Relaxed structures from a DFT study of CH3C(CH2)OH adsorbed on Cu(111)

They can include metastable forms and reference structures, such as a clean host or a free molecule. Learned potentials proposed many of the starting structures, and made any amorphous part.

A slab (C3Cu64H6O), relaxed in rev-vdW-DF2 with the first 32 atoms held:
74
Lattice="10.2041 0 0 -5.102 8.837 0 0 0 25" pbc="T T F"
Cu 1.276 0.736 6
Cu 3.826 0.736 6
Cu 6.378 0.736 6
Cu 8.929 0.736 6
Cu 0 2.946 6
Cu 2.551 2.946 6
Cu 5.102 2.946 6
Cu 7.653 2.946 6
Cu -1.276 5.155 6
Cu 1.275 5.155 6
Cu 3.826 5.155 6
Cu 6.378 5.155 6
Cu -2.551 7.364 6
Cu 0 7.364 6
Cu 2.551 7.364 6
Cu 5.102 7.364 6
Cu 0 0 8.083
Cu 2.551 0 8.083
Cu 5.102 0 8.083
Cu 7.653 0 8.083
Cu -1.276 2.209 8.083
Cu 1.275 2.209 8.083
Cu 3.826 2.209 8.083
Cu 6.378 2.209 8.083
Cu -2.551 4.418 8.083
Cu 0 4.418 8.083
Cu 2.551 4.418 8.083
Cu 5.102 4.418 8.083
Cu -3.827 6.628 8.083
Cu -1.276 6.628 8.083
Cu 1.276 6.628 8.083
Cu 3.826 6.628 8.083
Cu -0.033 1.493 10.142
Cu 2.521 1.493 10.142
Cu 5.067 1.491 10.147
Cu 7.616 1.491 10.139
Cu -1.31 3.702 10.147
Cu 3.795 3.7 10.143
Cu 6.342 3.699 10.14
Cu -2.583 5.911 10.139
Cu -0.034 5.913 10.149
Cu 2.517 5.911 10.145
Cu -1.307 8.122 10.138
Cu 1.242 8.122 10.143
Cu 1.242 3.702 10.151
Cu 5.066 5.928 10.173
Cu -3.879 8.11 10.179
Cu 3.81 8.107 10.179
Cu 1.244 0.781 12.182
Cu 3.788 0.758 12.213
Cu 6.334 0.761 12.207
Cu 8.88 0.777 12.177
Cu -0.044 2.975 12.208
Cu 2.512 2.97 12.213
Cu 5.062 2.966 12.208
Cu 7.611 2.969 12.21
Cu -1.313 5.178 12.211
Cu 1.23 5.179 12.214
Cu 3.771 5.163 12.185
Cu 6.351 5.161 12.177
Cu -2.567 7.388 12.184
Cu -0.042 7.39 12.218
Cu 2.49 7.386 12.194
Cu 5.06 7.377 12.387
H 6.168 6.426 14.621
C 5.219 6.968 14.652
H -3.13 8.586 14.741
H 4.318 6.37 14.787
H 8.983 1.119 14.962
C 5.2 8.274 15.073
O 1.204 0.206 15.153
H 3.078 8.404 15.361
C 9.082 0.17 15.513
H 9.178 0.423 16.581

A slab (C3Cu64H6O), relaxed in rev-vdW-DF2 with the first 32 atoms held:
74
Lattice="10.2041 0 0 -5.102 8.837 0 0 0 25" pbc="T T F"
Cu 1.276 0.736 6
Cu 3.826 0.736 6
Cu 6.378 0.736 6
Cu 8.929 0.736 6
Cu 0 2.946 6
Cu 2.551 2.946 6
Cu 5.102 2.946 6
Cu 7.653 2.946 6
Cu -1.276 5.155 6
Cu 1.275 5.155 6
Cu 3.826 5.155 6
Cu 6.378 5.155 6
Cu -2.551 7.364 6
Cu 0 7.364 6
Cu 2.551 7.364 6
Cu 5.102 7.364 6
Cu 0 0 8.083
Cu 2.551 0 8.083
Cu 5.102 0 8.083
Cu 7.653 0 8.083
Cu -1.276 2.209 8.083
Cu 1.275 2.209 8.083
Cu 3.826 2.209 8.083
Cu 6.378 2.209 8.083
Cu -2.551 4.418 8.083
Cu 0 4.418 8.083
Cu 2.551 4.418 8.083
Cu 5.102 4.418 8.083
Cu -3.827 6.628 8.083
Cu -1.276 6.628 8.083
Cu 1.276 6.628 8.083
Cu 3.826 6.628 8.083
Cu -0.037 1.491 10.141
Cu 2.517 1.493 10.14
Cu 5.072 1.493 10.141
Cu 7.618 1.493 10.146
Cu -1.312 3.7 10.142
Cu 1.242 3.7 10.149
Cu 3.793 3.701 10.149
Cu 6.344 3.7 10.146
Cu -0.034 5.909 10.142
Cu 2.518 5.911 10.148
Cu 5.069 5.909 10.142
Cu 1.242 8.123 10.141
Cu 3.792 8.122 10.139
Cu -2.587 5.93 10.177
Cu -3.842 8.111 10.181
Cu -1.327 8.111 10.173
Cu 1.226 0.783 12.184
Cu 3.791 0.783 12.181
Cu 6.337 0.76 12.209
Cu 8.884 0.759 12.202
Cu -0.044 2.97 12.211
Cu 2.511 2.971 12.216
Cu 5.06 2.968 12.221
Cu 7.611 2.967 12.21
Cu -1.306 5.16 12.186
Cu 1.239 5.175 12.21
Cu 3.781 5.176 12.211
Cu 6.323 5.164 12.193
Cu -0.02 7.385 12.178
Cu 2.509 7.389 12.21
Cu 5.041 7.381 12.178
Cu -2.586 7.379 12.389
H -1.217 7.822 14.627
H 2.532 0.901 14.742
C -2.18 7.307 14.658
H -2.153 6.226 14.794
H 4.781 7.761 14.978
C -3.296 7.984 15.081
O 1.741 0.492 15.162
H 5.671 6.255 15.37
C 5.64 7.339 15.524
H 5.482 7.551 16.594

A slab (C3Cu64H6O), relaxed in rev-vdW-DF2 with the first 32 atoms held:
74
Lattice="10.2041 0 0 -5.102 8.837 0 0 0 25" pbc="T T F"
Cu 1.276 0.736 6
Cu 3.826 0.736 6
Cu 6.378 0.736 6
Cu 8.929 0.736 6
Cu 0 2.946 6
Cu 2.551 2.946 6
Cu 5.102 2.946 6
Cu 7.653 2.946 6
Cu -1.276 5.155 6
Cu 1.275 5.155 6
Cu 3.826 5.155 6
Cu 6.378 5.155 6
Cu -2.551 7.364 6
Cu 0 7.364 6
Cu 2.551 7.364 6
Cu 5.102 7.364 6
Cu 0 0 8.083
Cu 2.551 0 8.083
Cu 5.102 0 8.083
Cu 7.653 0 8.083
Cu -1.276 2.209 8.083
Cu 1.275 2.209 8.083
Cu 3.826 2.209 8.083
Cu 6.378 2.209 8.083
Cu -2.551 4.418 8.083
Cu 0 4.418 8.083
Cu 2.551 4.418 8.083
Cu 5.102 4.418 8.083
Cu -3.827 6.628 8.083
Cu -1.276 6.628 8.083
Cu 1.276 6.628 8.083
Cu 3.826 6.628 8.083
Cu -0.033 1.493 10.147
Cu 2.517 1.491 10.14
Cu 7.62 1.491 10.142
Cu -1.308 3.704 10.139
Cu 1.241 3.705 10.14
Cu -2.583 5.911 10.145
Cu -0.035 5.912 10.147
Cu 2.515 5.909 10.141
Cu 5.07 5.911 10.144
Cu -1.308 8.116 10.139
Cu 1.241 8.117 10.14
Cu 3.792 8.119 10.149
Cu 5.067 1.513 10.178
Cu 3.809 3.693 10.174
Cu 6.324 3.694 10.178
Cu -3.86 8.119 10.151
Cu 3.773 0.74 12.183
Cu 6.35 0.741 12.183
Cu 1.231 0.758 12.214
Cu 8.893 0.758 12.206
Cu -0.041 2.97 12.211
Cu 2.488 2.963 12.178
Cu 7.631 2.968 12.178
Cu -1.315 5.179 12.209
Cu 1.231 5.18 12.206
Cu 3.78 5.201 12.186
Cu 6.345 5.196 12.193
Cu -2.59 7.388 12.22
Cu -0.043 7.388 12.211
Cu 2.509 7.386 12.211
Cu 5.062 7.391 12.214
Cu 5.056 2.978 12.388
H 3.678 2.561 14.621
H 5.014 0.636 14.746
C 4.645 3.068 14.654
H 4.627 4.15 14.787
H 7.885 2.595 14.976
C 5.756 2.382 15.079
O 5.809 1.037 15.163
H 7.003 4.103 15.377
C 7.027 3.018 15.525
H 7.184 2.796 16.593

A slab (C3Cu64H6O), relaxed in rev-vdW-DF2 with the first 32 atoms held:
74
Lattice="10.2041 0 0 -5.102 8.837 0 0 0 25" pbc="T T F"
Cu 1.276 0.736 6
Cu 3.826 0.736 6
Cu 6.378 0.736 6
Cu 8.929 0.736 6
Cu 0 2.946 6
Cu 2.551 2.946 6
Cu 5.102 2.946 6
Cu 7.653 2.946 6
Cu -1.276 5.155 6
Cu 1.275 5.155 6
Cu 3.826 5.155 6
Cu 6.378 5.155 6
Cu -2.551 7.364 6
Cu 0 7.364 6
Cu 2.551 7.364 6
Cu 5.102 7.364 6
Cu 0 0 8.083
Cu 2.551 0 8.083
Cu 5.102 0 8.083
Cu 7.653 0 8.083
Cu -1.276 2.209 8.083
Cu 1.275 2.209 8.083
Cu 3.826 2.209 8.083
Cu 6.378 2.209 8.083
Cu -2.551 4.418 8.083
Cu 0 4.418 8.083
Cu 2.551 4.418 8.083
Cu 5.102 4.418 8.083
Cu -3.827 6.628 8.083
Cu -1.276 6.628 8.083
Cu 1.276 6.628 8.083
Cu 3.826 6.628 8.083
Cu -0.032 1.495 10.14
Cu 2.518 1.495 10.142
Cu -1.305 3.703 10.14
Cu 1.24 3.702 10.147
Cu 3.79 3.701 10.14
Cu 6.345 3.702 10.14
Cu -0.032 5.909 10.144
Cu 2.516 5.908 10.139
Cu 5.068 5.91 10.147
Cu -3.859 8.121 10.149
Cu -1.308 8.119 10.144
Cu 3.795 8.12 10.141
Cu 5.084 1.483 10.174
Cu 7.601 1.483 10.178
Cu -2.584 5.911 10.151
Cu 1.239 8.141 10.178
Cu 1.237 0.762 12.211
Cu 3.765 0.754 12.186
Cu 8.912 0.757 12.183
Cu -0.042 2.971 12.212
Cu 2.508 2.971 12.206
Cu 5.056 2.991 12.178
Cu 7.625 2.99 12.184
Cu -1.314 5.177 12.219
Cu 1.235 5.177 12.208
Cu 3.785 5.178 12.21
Cu 6.337 5.182 12.213
Cu -2.594 7.386 12.214
Cu -0.051 7.373 12.193
Cu 2.521 7.372 12.176
Cu 5.066 7.384 12.206
Cu 6.329 0.762 12.388
H 6.059 2.183 14.623
C 6.062 1.091 14.654
H 5.096 0.603 14.786
H 8.385 1.901 14.753
H 2.897 7.287 14.978
C 7.186 0.428 15.08
O 8.4 1.009 15.168
H 1.146 7.355 15.361
C 2.115 7.843 15.521
H 2.372 7.802 16.592

A slab (C3Cu64H6O), relaxed in rev-vdW-DF2 with the first 32 atoms held:
74
Lattice="10.2041 0 0 -5.102 8.837 0 0 0 25" pbc="T T F"
Cu 1.276 0.736 6
Cu 3.826 0.736 6
Cu 6.378 0.736 6
Cu 8.929 0.736 6
Cu 0 2.946 6
Cu 2.551 2.946 6
Cu 5.102 2.946 6
Cu 7.653 2.946 6
Cu -1.276 5.155 6
Cu 1.275 5.155 6
Cu 3.826 5.155 6
Cu 6.378 5.155 6
Cu -2.551 7.364 6
Cu 0 7.364 6
Cu 2.551 7.364 6
Cu 5.102 7.364 6
Cu 0 0 8.083
Cu 2.551 0 8.083
Cu 5.102 0 8.083
Cu 7.653 0 8.083
Cu -1.276 2.209 8.083
Cu 1.275 2.209 8.083
Cu 3.826 2.209 8.083
Cu 6.378 2.209 8.083
Cu -2.551 4.418 8.083
Cu 0 4.418 8.083
Cu 2.551 4.418 8.083
Cu 5.102 4.418 8.083
Cu -3.827 6.628 8.083
Cu -1.276 6.628 8.083
Cu 1.276 6.628 8.083
Cu 3.826 6.628 8.083
Cu -0.034 1.49 10.143
Cu 2.517 1.494 10.147
Cu 5.069 1.49 10.138
Cu 1.242 3.704 10.142
Cu 3.79 3.705 10.135
Cu -2.587 5.91 10.147
Cu -0.03 5.91 10.143
Cu 2.517 5.912 10.146
Cu 5.066 5.909 10.143
Cu -3.862 8.118 10.148
Cu -1.309 8.118 10.148
Cu 1.244 8.117 10.143
Cu 3.791 8.118 10.142
Cu 7.619 1.512 10.178
Cu -1.326 3.692 10.175
Cu 6.364 3.694 10.181
Cu 6.326 0.745 12.185
Cu 8.898 0.742 12.193
Cu 1.238 0.757 12.212
Cu 3.78 0.757 12.204
Cu -0.02 2.964 12.185
Cu 2.51 2.971 12.212
Cu 5.038 2.965 12.165
Cu -1.309 5.196 12.181
Cu 1.238 5.178 12.21
Cu 3.782 5.177 12.208
Cu 6.327 5.2 12.195
Cu -2.593 7.393 12.211
Cu -0.04 7.387 12.213
Cu 2.511 7.385 12.213
Cu 5.057 7.388 12.213
Cu 7.619 2.959 12.389
C 8.02 3.034 14.699
H -1.433 3.825 14.676
H 8.364 2.011 14.839
H 4.74 2.539 14.846
C 6.731 3.348 15.029
O 6.388 4.659 15.103
H 5.416 4.758 15.087
H 6.004 1.33 15.186
C 5.679 2.356 15.399
H 5.456 2.447 16.476
